Relaxed structures: P63/mmc GaS(0001) on Ibam SiSe2(010)

10 cells of GaS(0001) on 3 of SiSe2(010), with [1-100] along [100]; the film is strained by −1.9% and −3.1% in the plane and +1.7% along its normal. The learned potential PET-MAD placed the film on the substrate, for up to three pairs of terminations. DFT then relaxed up to 6 Å on each side of the interface, with the rest of the substrate held and the rest of the film rigid, and the same atoms of each slab alone.

The interface (60 Ga, 60 S, 48 Se and 24 Si atoms), relaxed in r2SCAN+rVV10:
192
Lattice="0 6.0077 0 -17.5523 0 0 0 0 53.76" pbc="T T F"
Se -14.628 1.771 6.538
Se -8.777 1.771 6.538
Se -2.926 1.771 6.538
Se -11.704 4.267 6.548
Se -5.853 4.267 6.548
Se -0.002 4.267 6.548
Si -16.093 3.014 7.765
Si -13.165 3.014 7.768
Si -10.242 3.014 7.765
Si -7.315 3.014 7.768
Si -4.391 3.014 7.765
Si -1.464 3.014 7.768
Se -11.702 1.739 8.969
Se -5.851 1.739 8.969
Se -0.001 1.739 8.969
Se -14.63 4.278 8.978
Se -8.78 4.278 8.978
Se -2.929 4.278 8.978
Se -14.627 1.283 11.432
Se -8.776 1.283 11.432
Se -2.925 1.283 11.432
Se -11.701 4.725 11.432
Se -5.851 4.725 11.432
Se 0 4.725 11.432
Si -16.09 0 12.628
Si -13.164 0 12.628
Si -10.239 0 12.628
Si -7.313 0 12.628
Si -4.388 0 12.628
Si -1.463 0 12.628
Se -11.701 1.283 13.824
Se -5.851 1.283 13.824
Se 0 1.283 13.824
Se -14.627 4.725 13.824
Se -8.776 4.725 13.824
Se -2.925 4.725 13.824
Se -14.627 1.721 16.253
Se -8.776 1.721 16.253
Se -2.925 1.721 16.253
Se -11.701 4.287 16.253
Se -5.851 4.287 16.253
Se 0 4.287 16.253
Si -16.09 3.004 17.449
Si -13.164 3.004 17.449
Si -10.239 3.004 17.449
Si -7.313 3.004 17.449
Si -4.388 3.004 17.449
Si -1.463 3.004 17.449
Se -11.701 1.721 18.645
Se -5.851 1.721 18.645
Se 0 1.721 18.645
Se -14.627 4.287 18.645
Se -8.776 4.287 18.645
Se -2.925 4.287 18.645
Se -2.899 1.265 21.027
Se -5.858 4.746 21.024
Se -14.591 1.29 21.146
Se -8.811 1.268 21.091
Se -17.506 4.734 21.078
Se -11.713 4.703 21.145
Si -7.301 0.011 22.248
Si -4.38 0.002 22.213
Si -1.459 5.988 22.244
Si -16.085 0.019 22.312
Si -10.225 5.973 22.322
Si -13.156 5.995 22.354
Se -5.823 1.305 23.404
Se -2.942 4.699 23.399
Se -0.04 1.267 23.481
Se -8.712 4.723 23.485
Se -11.668 1.201 23.582
Se -14.65 4.775 23.565
S -14.898 2.966 26.802
S -11.387 2.989 26.811
S -7.875 2.97 26.796
S -4.364 2.975 26.793
S -0.856 2.98 26.801
S -16.649 5.971 26.804
S -13.141 5.977 26.812
S -9.634 5.987 26.81
S -6.124 5.967 26.801
S -2.605 5.988 26.809
Ga -16.655 1.975 27.919
Ga -13.14 1.98 27.924
Ga -9.63 1.986 27.925
Ga -6.118 1.975 27.913
Ga -2.611 1.987 27.922
Ga -14.898 4.981 27.923
Ga -11.386 4.996 27.932
Ga -7.878 4.981 27.92
Ga -4.363 4.985 27.918
Ga -0.853 4.988 27.926
Ga -16.651 1.98 30.36
Ga -13.142 1.981 30.363
Ga -9.629 1.982 30.363
Ga -6.118 1.98 30.358
Ga -2.61 1.982 30.364
Ga -14.896 4.982 30.361
Ga -11.386 4.985 30.366
Ga -7.874 4.983 30.361
Ga -4.364 4.983 30.36
Ga -0.854 4.985 30.365
S -14.897 2.974 31.477
S -11.386 2.974 31.477
S -7.876 2.974 31.477
S -4.365 2.974 31.477
S -0.855 2.974 31.477
S -16.652 5.978 31.477
S -13.142 5.978 31.477
S -9.631 5.978 31.477
S -6.121 5.978 31.477
S -2.61 5.978 31.477
S -16.671 1.968 34.733
S -13.16 1.968 34.733
S -9.65 1.968 34.733
S -6.139 1.968 34.733
S -2.629 1.968 34.733
S -14.915 4.972 34.733
S -11.405 4.972 34.733
S -7.894 4.972 34.733
S -4.384 4.972 34.733
S -0.874 4.972 34.733
Ga -14.916 2.961 35.85
Ga -11.405 2.961 35.85
Ga -7.895 2.961 35.85
Ga -4.384 2.961 35.85
Ga -0.874 2.961 35.85
Ga -16.671 5.965 35.85
Ga -13.16 5.965 35.85
Ga -9.65 5.965 35.85
Ga -6.139 5.965 35.85
Ga -2.629 5.965 35.85
Ga -14.928 2.972 38.284
Ga -11.418 2.972 38.284
Ga -7.907 2.972 38.284
Ga -4.397 2.972 38.284
Ga -0.886 2.972 38.284
Ga -16.683 5.976 38.284
Ga -13.173 5.976 38.284
Ga -9.663 5.976 38.284
Ga -6.152 5.976 38.284
Ga -2.642 5.976 38.284
S -16.684 1.98 39.399
S -13.174 1.98 39.399
S -9.664 1.98 39.399
S -6.153 1.98 39.399
S -2.643 1.98 39.399
S -14.929 4.984 39.399
S -11.419 4.984 39.399
S -7.908 4.984 39.399
S -4.398 4.984 39.399
S -0.887 4.984 39.399
S -14.9 2.981 42.548
S -11.39 2.981 42.548
S -7.879 2.981 42.548
S -4.369 2.981 42.548
S -0.858 2.981 42.548
S -16.655 5.985 42.548
S -13.145 5.985 42.548
S -9.635 5.985 42.548
S -6.124 5.985 42.548
S -2.614 5.985 42.548
Ga -16.654 1.988 43.662
Ga -13.143 1.988 43.662
Ga -9.633 1.988 43.662
Ga -6.122 1.988 43.662
Ga -2.612 1.988 43.662
Ga -14.899 4.992 43.662
Ga -11.388 4.992 43.662
Ga -7.878 4.992 43.662
Ga -4.367 4.992 43.662
Ga -0.857 4.992 43.662
Ga -16.657 1.99 46.104
Ga -13.146 1.99 46.104
Ga -9.636 1.99 46.104
Ga -6.125 1.99 46.104
Ga -2.615 1.99 46.104
Ga -14.902 4.994 46.104
Ga -11.391 4.994 46.104
Ga -7.881 4.994 46.104
Ga -4.37 4.994 46.104
Ga -0.86 4.994 46.104
S -14.901 2.984 47.221
S -11.391 2.984 47.221
S -7.88 2.984 47.221
S -4.37 2.984 47.221
S -0.86 2.984 47.221
S -16.657 5.988 47.221
S -13.146 5.988 47.221
S -9.636 5.988 47.221
S -6.125 5.988 47.221
S -2.615 5.988 47.221

The strained slab of P63/mmc GaS(0001) alone (60 Ga and 60 S atoms), relaxed in r2SCAN+rVV10:
120
Lattice="0 6.0077 0 -17.5523 0 0 0 0 33.6" pbc="T T F"
S -14.897 2.973 6.591
S -11.387 2.973 6.591
S -7.876 2.973 6.591
S -4.366 2.973 6.591
S -0.856 2.973 6.591
S -16.653 5.977 6.591
S -13.142 5.977 6.591
S -9.632 5.977 6.591
S -6.121 5.977 6.591
S -2.611 5.977 6.591
Ga -16.653 1.98 7.71
Ga -13.142 1.98 7.71
Ga -9.632 1.98 7.71
Ga -6.121 1.98 7.71
Ga -2.611 1.98 7.71
Ga -14.897 4.984 7.71
Ga -11.387 4.984 7.71
Ga -7.877 4.984 7.71
Ga -4.366 4.984 7.71
Ga -0.856 4.984 7.71
Ga -16.651 1.98 10.15
Ga -13.14 1.98 10.15
Ga -9.63 1.98 10.15
Ga -6.12 1.98 10.15
Ga -2.609 1.98 10.15
Ga -14.896 4.984 10.15
Ga -11.385 4.984 10.15
Ga -7.875 4.984 10.15
Ga -4.364 4.984 10.15
Ga -0.854 4.984 10.15
S -14.897 2.974 11.265
S -11.386 2.974 11.265
S -7.876 2.974 11.265
S -4.365 2.974 11.265
S -0.855 2.974 11.265
S -16.652 5.978 11.265
S -13.142 5.978 11.265
S -9.631 5.978 11.265
S -6.121 5.978 11.265
S -2.61 5.978 11.265
S -16.671 1.968 14.52
S -13.16 1.968 14.52
S -9.65 1.968 14.52
S -6.139 1.968 14.52
S -2.629 1.968 14.52
S -14.915 4.972 14.52
S -11.405 4.972 14.52
S -7.894 4.972 14.52
S -4.384 4.972 14.52
S -0.874 4.972 14.52
Ga -14.916 2.961 15.637
Ga -11.405 2.961 15.637
Ga -7.895 2.961 15.637
Ga -4.384 2.961 15.637
Ga -0.874 2.961 15.637
Ga -16.671 5.965 15.637
Ga -13.16 5.965 15.637
Ga -9.65 5.965 15.637
Ga -6.139 5.965 15.637
Ga -2.629 5.965 15.637
Ga -14.928 2.972 18.072
Ga -11.418 2.972 18.072
Ga -7.907 2.972 18.072
Ga -4.397 2.972 18.072
Ga -0.886 2.972 18.072
Ga -16.683 5.976 18.072
Ga -13.173 5.976 18.072
Ga -9.663 5.976 18.072
Ga -6.152 5.976 18.072
Ga -2.642 5.976 18.072
S -16.684 1.98 19.186
S -13.174 1.98 19.186
S -9.664 1.98 19.186
S -6.153 1.98 19.186
S -2.643 1.98 19.186
S -14.929 4.984 19.186
S -11.419 4.984 19.186
S -7.908 4.984 19.186
S -4.398 4.984 19.186
S -0.887 4.984 19.186
S -14.9 2.981 22.335
S -11.39 2.981 22.335
S -7.879 2.981 22.335
S -4.369 2.981 22.335
S -0.858 2.981 22.335
S -16.655 5.985 22.335
S -13.145 5.985 22.335
S -9.635 5.985 22.335
S -6.124 5.985 22.335
S -2.614 5.985 22.335
Ga -16.654 1.988 23.45
Ga -13.143 1.988 23.45
Ga -9.633 1.988 23.45
Ga -6.122 1.988 23.45
Ga -2.612 1.988 23.45
Ga -14.899 4.992 23.45
Ga -11.388 4.992 23.45
Ga -7.878 4.992 23.45
Ga -4.367 4.992 23.45
Ga -0.857 4.992 23.45
Ga -16.657 1.99 25.891
Ga -13.146 1.99 25.891
Ga -9.636 1.99 25.891
Ga -6.125 1.99 25.891
Ga -2.615 1.99 25.891
Ga -14.902 4.994 25.891
Ga -11.391 4.994 25.891
Ga -7.881 4.994 25.891
Ga -4.37 4.994 25.891
Ga -0.86 4.994 25.891
S -14.901 2.984 27.009
S -11.391 2.984 27.009
S -7.88 2.984 27.009
S -4.37 2.984 27.009
S -0.86 2.984 27.009
S -16.657 5.988 27.009
S -13.146 5.988 27.009
S -9.636 5.988 27.009
S -6.125 5.988 27.009
S -2.615 5.988 27.009
